Relaxed structures from a DFT study of Tl on Si's site at the extrinsic stacking fault on (111) in Si (Fd-3m)

They can include metastable forms, forms that only their symmetry keeps from distorting, and reference structures, such as a clean host or a free molecule. Many lattices were held, and may come from another functional. Learned potentials proposed many of the starting structures, and made any amorphous part.

A periodic cell with the fault and a point defect at one site (239 Si and 1 Tl atoms, charge -1), relaxed in r2SCAN:
240
Lattice="11.54 -6.6626 0 0 13.3252 0 0 0 31.4439" pbc="T T T"
Si 5.77 -3.331 2.338
Si 9.617 -3.333 2.338
Si 0 0 2.339
Si 3.845 0 2.338
Si 7.693 0 2.338
Si 1.922 3.33 2.338
Si 5.769 3.331 2.338
Si 9.617 3.333 2.338
Si 0 6.663 2.339
Si 3.846 6.663 2.337
Si 7.695 6.663 2.338
Si 1.922 9.995 2.338
Si 7.694 -4.442 3.124
Si 1.923 -1.11 3.126
Si 5.769 -1.11 3.121
Si 9.616 -1.112 3.121
Si 0 2.22 3.126
Si 3.846 2.221 3.124
Si 7.695 2.222 3.121
Si 1.923 5.551 3.121
Si 5.771 5.553 3.121
Si 9.617 5.553 3.126
Si 0 8.884 3.124
Si 3.845 8.884 3.121
Si 7.694 -4.442 5.478
Si 1.922 -1.11 5.48
Si 5.768 -1.109 5.473
Si 9.616 -1.113 5.473
Si 0 2.22 5.48
Si 3.845 2.22 5.479
Si 7.695 2.222 5.473
Si 1.923 5.549 5.473
Si 5.772 5.553 5.473
Si 9.617 5.552 5.48
Si 0 8.884 5.479
Si 3.844 8.884 5.473
Si 9.617 -5.553 6.268
Si 3.847 -2.221 6.262
Si 7.69 -2.219 6.257
Si 1.922 1.11 6.268
Si 5.773 1.113 6.257
Si 9.617 1.107 6.257
Si 0 4.442 6.262
Si 3.85 4.443 6.257
Si 7.693 4.442 6.262
Si 1.923 7.769 6.257
Si 5.767 7.775 6.257
Si 0 11.105 6.268
Si 9.619 -5.554 8.624
Si 3.847 -2.221 8.616
Si 7.688 -2.218 8.609
Si 1.921 1.109 8.624
Si 5.775 1.114 8.609
Si 9.617 1.104 8.609
Si 0 4.442 8.616
Si 3.852 4.444 8.609
Si 7.693 4.441 8.616
Si 1.923 7.767 8.609
Si 5.765 7.776 8.609
Si 0 11.107 8.624
Si 5.77 -3.331 9.403
Si 9.609 -3.326 9.391
Si 0 0 9.428
Si 3.856 0.004 9.391
Si 7.694 0 9.4
Si 1.931 3.336 9.391
Si 5.77 3.331 9.403
Si 9.616 3.322 9.391
Si 0 6.662 9.403
Si 3.847 6.662 9.4
Si 7.685 6.667 9.391
Si 1.924 9.984 9.391
Si 9.612 -3.322 11.738
Si 3.857 -0.001 11.739
Si 1.928 3.34 11.739
Si 9.611 3.322 11.739
Si 7.682 6.662 11.738
Si 1.929 9.985 11.739
Si 5.773 -3.333 11.759
Si 0 0 11.787
Si 7.693 0 11.755
Si 5.766 3.329 11.759
Si 0 6.666 11.759
Si 3.847 6.662 11.754
Si 7.699 -4.445 12.54
Si 1.951 -1.127 12.516
Si 5.775 -1.112 12.548
Si 9.616 -1.106 12.548
Si 3.841 2.217 12.541
Si 7.69 2.218 12.548
Si 0 2.252 12.516
Si 9.589 5.536 12.516
Si 1.924 5.556 12.547
Si 5.766 5.551 12.547
Si 0 8.89 12.541
Si 3.85 8.88 12.548
Si 7.705 -4.449 14.918
Si 2.067 -1.194 14.857
Si 5.804 -1.116 14.925
Si 9.606 -1.08 14.925
Si 3.835 2.214 14.918
Si 7.672 2.196 14.925
Si 0 2.386 14.857
Si 5.738 5.546 14.925
Si 9.474 5.469 14.857
Si 1.936 5.583 14.925
Si 0 8.896 14.918
Si 3.868 8.858 14.925
Si 5.78 -3.337 15.7
Si 9.61 -3.289 15.694
Tl 0.001 0 15.707
Si 3.887 -0.016 15.694
Si 7.694 0 15.71
Si 5.76 3.325 15.7
Si 9.583 3.304 15.694
Si 1.93 3.374 15.694
Si 7.653 6.646 15.694
Si 0.001 6.673 15.7
Si 3.847 6.662 15.709
Si 1.957 9.967 15.694
Si 5.775 -3.334 18.056
Si 9.624 -3.337 18.054
Si 3.839 -0.002 18.054
Si 7.694 0 18.061
Si 1.918 3.325 18.054
Si 5.766 3.329 18.057
Si 9.619 3.34 18.054
Si 0.001 6.668 18.056
Si 3.848 6.662 18.061
Si 7.702 6.66 18.053
Si 1.922 10.002 18.054
Si 0 0 18.229
Si 3.85 -2.222 18.844
Si 7.701 -2.224 18.844
Si 5.765 1.106 18.843
Si 9.616 1.118 18.843
Si 0.001 4.444 18.844
Si 3.84 4.439 18.844
Si 7.692 4.44 18.844
Si 1.925 7.78 18.843
Si 5.776 7.768 18.843
Si 9.607 -5.547 18.89
Si 1.934 1.116 18.89
Si 0.001 11.093 18.89
Si 3.846 -2.22 21.222
Si 7.694 -2.22 21.22
Si 5.771 1.111 21.22
Si 9.618 1.11 21.22
Si 0.001 4.44 21.222
Si 3.848 4.442 21.22
Si 7.696 4.443 21.222
Si 1.924 7.773 21.22
Si 5.77 7.774 21.22
Si 9.598 -5.541 21.253
Si 1.944 1.122 21.252
Si 0.001 11.082 21.252
Si 5.77 -3.33 22.009
Si 9.615 -3.322 22.026
Si 0.001 0 22.004
Si 3.857 -0.002 22.026
Si 7.695 0 22.008
Si 1.927 3.34 22.026
Si 5.772 3.332 22.009
Si 9.611 3.325 22.026
Si 0.001 6.661 22.009
Si 3.848 6.663 22.008
Si 7.685 6.66 22.026
Si 1.931 9.988 22.025
Si 5.771 -3.331 24.363
Si 9.618 -3.324 24.374
Si 0.001 0 24.358
Si 3.853 -0.004 24.374
Si 7.694 0 24.363
Si 1.923 3.338 24.374
Si 5.77 3.331 24.364
Si 9.611 3.329 24.374
Si 0.001 6.664 24.364
Si 3.847 6.663 24.363
Si 7.688 6.659 24.374
Si 1.93 9.991 24.374
Si 7.694 -4.441 25.15
Si 1.924 -1.11 25.149
Si 0.001 2.22 25.149
Si 3.847 2.221 25.15
Si 9.618 5.553 25.149
Si 0.001 8.884 25.15
Si 5.775 -1.113 25.155
Si 9.618 -1.105 25.155
Si 7.69 2.219 25.155
Si 5.767 5.55 25.154
Si 1.924 5.557 25.155
Si 3.852 8.881 25.155
Si 7.694 -4.441 27.504
Si 1.924 -1.11 27.503
Si 5.773 -1.112 27.507
Si 9.617 -1.107 27.507
Si 0 2.221 27.503
Si 3.847 2.221 27.504
Si 7.691 2.22 27.507
Si 1.924 5.556 27.507
Si 5.768 5.551 27.507
Si 9.617 5.552 27.503
Si 0 8.884 27.504
Si 3.85 8.882 27.507
Si 9.618 -5.552 28.288
Si 3.848 -2.221 28.289
Si 7.696 -2.221 28.292
Si 1.924 1.111 28.288
Si 5.769 1.109 28.292
Si 9.617 1.113 28.292
Si 0.001 4.443 28.289
Si 3.845 4.441 28.292
Si 7.693 4.442 28.289
Si 1.924 7.775 28.292
Si 5.772 7.772 28.291
Si 0.001 11.105 28.288
Si 9.617 -5.552 30.642
Si 3.847 -2.221 30.643
Si 7.694 -2.221 30.645
Si 1.923 1.11 30.642
Si 5.769 1.11 30.645
Si 9.617 1.112 30.645
Si 0 4.442 30.643
Si 3.846 4.441 30.645
Si 7.693 4.442 30.643
Si 1.923 7.775 30.645
Si 5.771 7.773 30.645
Si 0 11.105 30.642
Si 5.77 -3.331 31.429
Si 9.618 -3.332 31.429
Si 0 0 31.429
Si 3.845 0 31.429
Si 7.693 0 31.428
Si 1.923 3.331 31.429
Si 5.77 3.332 31.429
Si 9.617 3.333 31.429
Si 0 6.663 31.429
Si 3.847 6.663 31.428
Si 7.695 6.663 31.428
Si 1.923 9.996 31.429

A periodic cell with the fault and a point defect at one site (239 Si and 1 Tl atoms, charge -1), relaxed in r2SCAN:
240
Lattice="11.54 -6.6626 0 0 13.3252 0 0 0 31.4439" pbc="T T T"
Si 5.77 -3.333 2.338
Si 9.616 -3.331 2.337
Si 0.003 0.001 2.333
Si 3.847 0 2.339
Si 7.69 0.001 2.333
Si 1.924 3.331 2.339
Si 5.77 3.331 2.339
Si 9.618 3.332 2.338
Si -0.001 6.663 2.338
Si 3.847 6.659 2.333
Si 7.694 6.663 2.337
Si 1.924 9.993 2.338
Si 7.694 -4.442 3.125
Si 1.923 -1.111 3.122
Si 5.771 -1.111 3.122
Si 9.612 -1.108 3.117
Si 0 2.221 3.122
Si 3.847 2.221 3.126
Si 7.694 2.221 3.122
Si 1.923 5.552 3.122
Si 5.771 5.553 3.122
Si 9.622 5.555 3.117
Si 0 8.883 3.125
Si 3.847 8.878 3.117
Si 7.693 -4.442 5.48
Si 5.769 -1.112 5.476
Si 9.608 -1.106 5.468
Si -0.001 2.221 5.476
Si 3.847 2.22 5.481
Si 7.694 2.221 5.476
Si 1.922 5.552 5.476
Si 5.771 5.552 5.476
Si 9.625 5.557 5.468
Si 0 8.883 5.48
Si 3.847 8.874 5.468
Si 1.924 12.213 5.476
Si 11.529 -2.215 6.246
Si 7.704 4.448 6.246
Si 3.847 11.092 6.246
Si 9.618 -5.552 6.265
Si 7.692 -2.22 6.265
Si 1.922 1.109 6.263
Si 5.772 1.109 6.264
Si 9.615 1.111 6.265
Si 3.847 4.444 6.263
Si 1.923 7.771 6.265
Si 5.77 7.771 6.265
Si 0.002 11.105 6.265
Si 9.619 -5.551 8.622
Si 7.691 -2.22 8.622
Si 11.525 -2.213 8.593
Si 1.924 1.11 8.617
Si 5.769 1.11 8.617
Si 9.614 1.112 8.622
Si 3.846 4.441 8.617
Si 7.708 4.45 8.593
Si 1.923 7.77 8.622
Si 5.77 7.77 8.622
Si 0.002 11.105 8.622
Si 3.846 11.086 8.593
Si 9.616 -3.329 9.404
Si 0.003 0.001 9.411
Si 3.847 -0.028 9.373
Si 7.691 0.001 9.411
Si 11.537 -0.001 9.404
Si 1.899 3.345 9.373
Si 5.794 3.345 9.373
Si 9.618 3.334 9.404
Si 3.847 6.659 9.411
Si 7.697 6.662 9.404
Si 1.925 9.991 9.404
Si 5.768 9.991 9.404
Si 3.846 -0.013 11.712
Si 1.913 3.336 11.711
Si 5.779 3.336 11.711
Si 5.768 -3.328 11.76
Si 9.62 -3.333 11.76
Si 0.004 0.002 11.768
Si 7.689 0.002 11.768
Si 9.612 3.33 11.76
Si 0.003 6.659 11.76
Si 3.846 6.657 11.768
Si 7.69 6.659 11.76
Si 1.924 9.997 11.76
Si 3.847 2.221 12.36
Si 7.693 -4.442 12.546
Si 9.615 -1.11 12.549
Si 9.618 5.553 12.549
Si 0 8.883 12.546
Si 3.847 8.881 12.549
Si 1.932 -1.108 12.553
Si 5.761 -1.108 12.553
Si 0.007 2.227 12.553
Si 7.686 2.227 12.552
Si 1.922 5.542 12.553
Si 5.772 5.542 12.552
Si 7.694 -4.443 14.923
Si 11.497 -4.423 14.932
Si 5.775 -1.157 14.932
Si 9.605 -1.105 14.926
Tl 3.847 2.22 14.902
Si 7.736 2.24 14.932
Si 1.886 5.579 14.932
Si 5.808 5.579 14.932
Si 9.629 5.559 14.926
Si 0 8.883 14.923
Si 3.847 8.87 14.926
Si 1.919 12.167 14.932
Si 9.583 -3.323 15.706
Si 0.013 0.007 15.703
Si 7.68 0.007 15.704
Si 11.516 0.023 15.706
Si 9.649 3.34 15.706
Si 3.847 6.647 15.703
Si 7.718 6.685 15.706
Si 1.914 9.96 15.706
Si 5.779 9.961 15.706
Si 3.847 -0.159 15.758
Si 1.787 3.41 15.757
Si 5.907 3.409 15.757
Si 9.614 -3.327 18.062
Si 0.002 0 18.058
Si 3.847 -0.038 18.079
Si 7.693 0.001 18.058
Si 11.535 0 18.062
Si 1.892 3.349 18.079
Si 5.802 3.349 18.079
Si 9.62 3.336 18.062
Si 3.847 6.661 18.058
Si 7.699 6.662 18.062
Si 1.927 9.989 18.062
Si 5.768 9.989 18.062
Si 9.618 -5.548 18.847
Si 7.689 -2.222 18.847
Si 1.927 1.112 18.835
Si 5.767 1.112 18.835
Si 9.616 1.115 18.847
Si 3.847 4.437 18.835
Si 1.921 7.769 18.847
Si 5.773 7.769 18.847
Si 0.005 11.103 18.847
Si 11.524 -2.212 18.881
Si 7.709 4.451 18.881
Si 3.847 11.085 18.881
Si 9.62 -5.549 21.222
Si 7.69 -2.22 21.223
Si 11.526 -2.213 21.245
Si 1.924 1.11 21.212
Si 5.77 1.111 21.212
Si 9.614 1.114 21.222
Si 3.847 4.441 21.212
Si 7.708 4.45 21.244
Si 1.922 7.769 21.223
Si 5.772 7.769 21.222
Si 0.005 11.105 21.223
Si 3.847 11.088 21.245
Si 9.609 -3.331 22.021
Si 0.003 0.002 22.009
Si 3.847 -0.003 22.005
Si 7.691 0.002 22.009
Si 11.536 0.007 22.021
Si 1.921 3.332 22.005
Si 5.773 3.333 22.005
Si 9.625 3.331 22.021
Si 3.847 6.659 22.009
Si 7.698 6.669 22.021
Si 1.92 9.987 22.021
Si 5.774 9.987 22.021
Si 5.773 -3.334 24.371
Si 9.613 -3.333 24.371
Si 0.002 0 24.362
Si 3.847 0 24.358
Si 7.693 0.001 24.362
Si 1.924 3.331 24.359
Si 5.77 3.331 24.359
Si 9.621 3.33 24.371
Si 0 6.666 24.371
Si 3.847 6.661 24.362
Si 7.695 6.666 24.371
Si 1.921 9.991 24.371
Si 1.925 -1.11 25.147
Si 5.77 -1.11 25.147
Si 9.616 -1.11 25.149
Si 0.001 2.222 25.147
Si 3.847 2.221 25.145
Si 7.693 2.222 25.147
Si 1.924 5.551 25.147
Si 5.771 5.551 25.147
Si 9.619 5.553 25.149
Si 3.847 8.882 25.149
Si 7.694 -4.442 25.16
Si 0.001 8.883 25.16
Si 7.694 -4.442 27.51
Si 1.924 -1.11 27.502
Si 5.77 -1.11 27.502
Si 9.616 -1.11 27.503
Si 0.001 2.221 27.502
Si 3.847 2.221 27.499
Si 7.693 2.221 27.502
Si 1.924 5.551 27.502
Si 5.77 5.551 27.502
Si 9.618 5.552 27.503
Si 0.001 8.883 27.51
Si 3.847 8.882 27.503
Si 9.619 -5.552 28.289
Si 3.847 -2.221 28.287
Si 7.693 -2.22 28.289
Si 1.925 1.111 28.286
Si 5.77 1.111 28.286
Si 9.616 1.11 28.289
Si 0.001 4.442 28.287
Si 3.847 4.44 28.287
Si 7.694 4.442 28.288
Si 1.925 7.772 28.289
Si 5.77 7.772 28.289
Si 0.001 11.105 28.289
Si 9.618 -5.552 30.642
Si 3.847 -2.221 30.642
Si 7.693 -2.22 30.642
Si 1.925 1.111 30.64
Si 5.769 1.111 30.64
Si 9.616 1.11 30.642
Si 0.001 4.442 30.642
Si 3.847 4.44 30.64
Si 7.694 4.441 30.642
Si 1.924 7.772 30.642
Si 5.77 7.772 30.642
Si 0.001 11.105 30.642
Si 5.771 -3.332 31.428
Si 9.617 -3.331 31.427
Si 0.003 0.001 31.425
Si 3.847 0 31.428
Si 7.692 0.001 31.425
Si 1.924 3.331 31.428
Si 5.77 3.331 31.428
Si 9.618 3.331 31.427
Si 0 6.663 31.428
Si 3.847 6.66 31.425
Si 7.694 6.663 31.427
Si 1.924 9.993 31.427

A periodic cell with the fault and a point defect at one site (239 Si and 1 Tl atoms, charge -1), relaxed in r2SCAN:
240
Lattice="11.54 -6.6626 0 0 13.3252 0 0 0 31.4439" pbc="T T T"
Si 5.77 -3.331 2.339
Si 9.616 -3.331 2.338
Si 0.004 0.003 2.33
Si 3.846 0.001 2.339
Si 7.689 0.003 2.33
Si 1.924 3.331 2.339
Si 5.769 3.331 2.339
Si 9.617 3.332 2.339
Si -0.001 6.663 2.339
Si 3.846 6.658 2.33
Si 7.693 6.663 2.339
Si 1.923 9.994 2.338
Si 7.693 -4.441 3.125
Si 1.923 -1.109 3.123
Si 5.77 -1.109 3.123
Si 9.61 -1.106 3.114
Si 0.001 2.221 3.123
Si 3.847 2.221 3.128
Si 7.693 2.221 3.123
Si 1.924 5.552 3.123
Si 5.769 5.552 3.123
Si 9.623 5.556 3.114
Si 0 8.884 3.125
Si 3.847 8.876 3.114
Si 7.694 -4.442 5.48
Si 1.926 -1.11 5.477
Si 5.768 -1.11 5.477
Si 9.605 -1.104 5.464
Si 0.002 2.222 5.477
Si 3.847 2.221 5.485
Si 7.692 2.222 5.477
Si 1.923 5.55 5.477
Si 5.771 5.55 5.477
Si 9.629 5.559 5.464
Si 0 8.883 5.48
Si 3.847 8.87 5.464
Si 11.525 -2.212 6.24
Si 7.71 4.451 6.24
Si 3.847 11.086 6.24
Si 9.62 -5.55 6.263
Si 7.691 -2.22 6.263
Si 1.924 1.111 6.273
Si 5.77 1.111 6.273
Si 9.614 1.113 6.263
Si 3.847 4.441 6.273
Si 1.923 7.769 6.263
Si 5.771 7.769 6.263
Si 0.004 11.106 6.263
Si 9.62 -5.55 8.62
Si 7.69 -2.221 8.62
Si 11.525 -2.212 8.585
Si 1.928 1.112 8.63
Si 5.767 1.112 8.631
Si 9.615 1.113 8.62
Si 3.847 4.437 8.631
Si 7.71 4.451 8.585
Si 1.923 7.768 8.62
Si 5.772 7.769 8.62
Si 0.005 11.104 8.619
Si 3.847 11.085 8.585
Si 9.614 -3.327 9.401
Si 0.003 0.001 9.407
Si 3.848 -0.039 9.381
Si 7.692 0 9.407
Si 11.535 0 9.402
Si 1.891 3.35 9.382
Si 5.804 3.35 9.381
Si 9.621 3.335 9.401
Si 3.848 6.66 9.407
Si 7.7 6.662 9.401
Si 1.926 9.988 9.401
Si 5.768 9.988 9.402
Si 3.847 -0.163 11.704
Si 1.784 3.411 11.704
Si 5.91 3.41 11.704
Si 9.584 -3.324 11.759
Si 0.014 0.007 11.762
Si 7.681 0.007 11.763
Si 11.517 0.022 11.76
Si 9.65 3.339 11.76
Si 3.847 6.646 11.763
Si 7.718 6.685 11.76
Si 1.915 9.96 11.759
Si 5.779 9.96 11.76
Si 7.694 -4.443 12.544
Si 11.497 -4.424 12.535
Si 5.776 -1.158 12.535
Si 9.606 -1.105 12.541
Si 7.737 2.239 12.535
Si 1.886 5.579 12.535
Si 5.809 5.579 12.535
Si 9.629 5.558 12.541
Si 0.001 8.882 12.544
Si 3.847 8.869 12.541
Si 1.919 12.166 12.535
Tl 3.847 2.219 12.554
Si 7.694 -4.443 14.92
Si 1.932 -1.109 14.914
Si 5.762 -1.109 14.914
Si 9.615 -1.111 14.917
Si 0.008 2.225 14.914
Si 7.687 2.225 14.914
Si 1.922 5.542 14.914
Si 5.772 5.542 14.914
Si 9.619 5.552 14.917
Si 0 8.882 14.92
Si 3.847 8.88 14.917
Si 3.848 2.22 15.098
Si 5.769 -3.329 15.706
Si 9.621 -3.333 15.706
Si 0.004 0.001 15.699
Si 7.69 0.001 15.699
Si 9.613 3.329 15.706
Si 0.003 6.658 15.706
Si 3.847 6.657 15.699
Si 7.691 6.658 15.706
Si 1.925 9.996 15.706
Si 3.847 -0.012 15.751
Si 1.915 3.335 15.751
Si 5.779 3.335 15.751
Si 9.616 -3.329 18.06
Si 0.003 0 18.055
Si 3.847 -0.027 18.088
Si 7.691 0 18.055
Si 11.537 -0.002 18.06
Si 1.901 3.343 18.088
Si 5.793 3.343 18.088
Si 9.618 3.333 18.06
Si 3.847 6.658 18.055
Si 7.697 6.661 18.06
Si 1.926 9.99 18.06
Si 5.768 9.99 18.06
Si 9.618 -5.551 18.845
Si 7.69 -2.222 18.845
Si 1.924 1.11 18.85
Si 5.769 1.109 18.85
Si 9.615 1.111 18.845
Si 3.847 4.44 18.85
Si 1.922 7.769 18.845
Si 5.771 7.769 18.845
Si 0.003 11.104 18.845
Si 11.525 -2.214 18.873
Si 7.708 4.449 18.872
Si 3.847 11.086 18.873
Si 9.617 -5.552 21.22
Si 7.691 -2.222 21.22
Si 11.531 -2.217 21.238
Si 1.921 1.109 21.223
Si 5.771 1.108 21.223
Si 9.615 1.111 21.22
Si 3.846 4.442 21.223
Si 7.701 4.446 21.238
Si 1.922 7.77 21.22
Si 5.77 7.77 21.22
Si 0.001 11.104 21.22
Si 3.846 11.094 21.238
Si 9.611 -3.333 22.017
Si 3.846 -0.003 22.011
Si 7.693 -0.001 22.012
Si 11.538 0.004 22.017
Si 1.921 3.331 22.011
Si 5.771 3.331 22.011
Si 9.621 3.33 22.017
Si 3.846 6.662 22.012
Si 7.695 6.666 22.017
Si 1.92 9.989 22.017
Si 5.773 9.989 22.017
Si -0.001 13.324 22.012
Si 9.613 -3.333 24.368
Si 3.846 -0.001 24.363
Si 7.693 -0.001 24.364
Si 11.539 0.002 24.368
Si 1.922 3.331 24.363
Si 5.769 3.331 24.363
Si 9.618 3.33 24.368
Si 3.846 6.663 24.364
Si 7.693 6.665 24.368
Si 11.538 6.662 24.364
Si 1.92 9.992 24.368
Si 5.771 9.992 24.368
Si 1.922 -1.111 25.148
Si 5.769 -1.111 25.148
Si 9.616 -1.111 25.15
Si -0.001 2.22 25.148
Si 3.846 2.22 25.146
Si 7.693 2.22 25.148
Si 1.922 5.552 25.148
Si 5.769 5.552 25.148
Si 9.616 5.552 25.15
Si 3.846 8.883 25.15
Si 7.692 -4.442 25.156
Si -0.001 8.883 25.156
Si 7.692 -4.442 27.507
Si 1.922 -1.111 27.502
Si 5.769 -1.11 27.503
Si 9.616 -1.111 27.504
Si -0.001 2.221 27.502
Si 3.846 2.221 27.499
Si 7.692 2.221 27.503
Si 1.922 5.552 27.502
Si 5.769 5.552 27.503
Si 9.616 5.552 27.504
Si -0.001 8.883 27.507
Si 3.846 8.884 27.504
Si 9.616 -5.552 28.289
Si 3.846 -2.221 28.288
Si 7.692 -2.22 28.289
Si 1.923 1.111 28.286
Si 5.768 1.111 28.286
Si 9.615 1.11 28.289
Si -0.001 4.442 28.289
Si 3.846 4.441 28.286
Si 7.692 4.442 28.289
Si 1.923 7.773 28.289
Si 5.769 7.773 28.289
Si -0.001 11.105 28.289
Si 9.616 -5.552 30.642
Si 3.846 -2.22 30.643
Si 7.692 -2.22 30.642
Si 1.924 1.112 30.639
Si 5.768 1.112 30.639
Si 9.616 1.111 30.642
Si 0 4.442 30.643
Si 3.846 4.44 30.639
Si 7.692 4.442 30.643
Si 1.923 7.773 30.642
Si 5.769 7.773 30.642
Si -0.001 11.105 30.642
Si 5.77 -3.331 31.428
Si 9.616 -3.331 31.428
Si 0.002 0.002 31.423
Si 3.846 0.001 31.428
Si 7.69 0.002 31.423
Si 1.923 3.331 31.428
Si 5.769 3.332 31.428
Si 9.616 3.332 31.428
Si 0 6.663 31.428
Si 3.846 6.66 31.423
Si 7.693 6.663 31.428
Si 1.923 9.994 31.428
